Relaxed structures: Fm-3m Au(111) on P6222 TaGe2(0001)

3 cells of Au(111) on 1 of TaGe2(0001), with [11-2] along [11-20]; the film is strained by −1.7% and −1.7% in the plane and +2.4% along its normal. The learned potential PET-MAD placed the film on the substrate, for up to three pairs of terminations. DFT then relaxed up to 6 Å on each side of the interface, with the rest of the substrate held and the rest of the film rigid, and the same atoms of each slab alone.

The interface (Au15Ge12Ta6), relaxed in r2SCAN+rVV10:
33
Lattice="4.9481 0 0 -2.474 4.2852 0 0 0 38.4" pbc="T T F"
Ge 3.684 0.716 7.47
Ge -1.198 3.585 7.468
Ta 1.244 2.143 7.723
Ge 1.22 0.669 9.806
Ta -1.236 2.143 9.808
Ge 1.258 3.618 9.806
Ta 2.474 0 12.036
Ge 0 1.402 12.036
Ge 2.474 2.883 12.036
Ge 3.732 0.694 14.293
Ta 1.243 2.14 14.27
Ge -1.252 3.589 14.292
Ge 1.188 0.702 16.537
Ta 3.709 2.14 16.537
Ge 1.288 3.582 16.532
Ta -0.012 4.24 18.673
Ge 0.057 1.464 18.888
Ge 2.436 2.834 18.886
Au 4.273 0.062 21.133
Au 1.848 1.461 21.178
Au -0.663 2.918 21.157
Au 1.019 0.07 23.569
Au 3.508 1.499 23.619
Au 1.027 2.926 23.564
Au 2.709 0.106 26.003
Au 0.235 1.534 26.003
Au 2.709 2.963 26.003
Au 4.36 0.1 28.438
Au 1.886 1.529 28.438
Au -0.588 2.957 28.438
Au 1.063 0.101 30.934
Au 3.537 1.529 30.934
Au 1.063 2.958 30.934

The strained slab of Fm-3m Au(111) alone (Au15), relaxed in r2SCAN+rVV10:
15
Lattice="4.9481 0 0 -2.474 4.2852 0 0 0 23.04" pbc="T T F"
Au 4.328 0.027 6.668
Au 1.854 1.455 6.668
Au -0.62 2.883 6.668
Au 1.039 0.044 9.125
Au 3.513 1.472 9.125
Au 1.039 2.9 9.124
Au 2.703 0.066 11.521
Au 0.229 1.494 11.521
Au 2.703 2.923 11.521
Au 4.354 0.06 13.955
Au 1.88 1.489 13.955
Au -0.594 2.917 13.955
Au 1.057 0.061 16.451
Au 3.532 1.49 16.451
Au 1.057 2.918 16.451
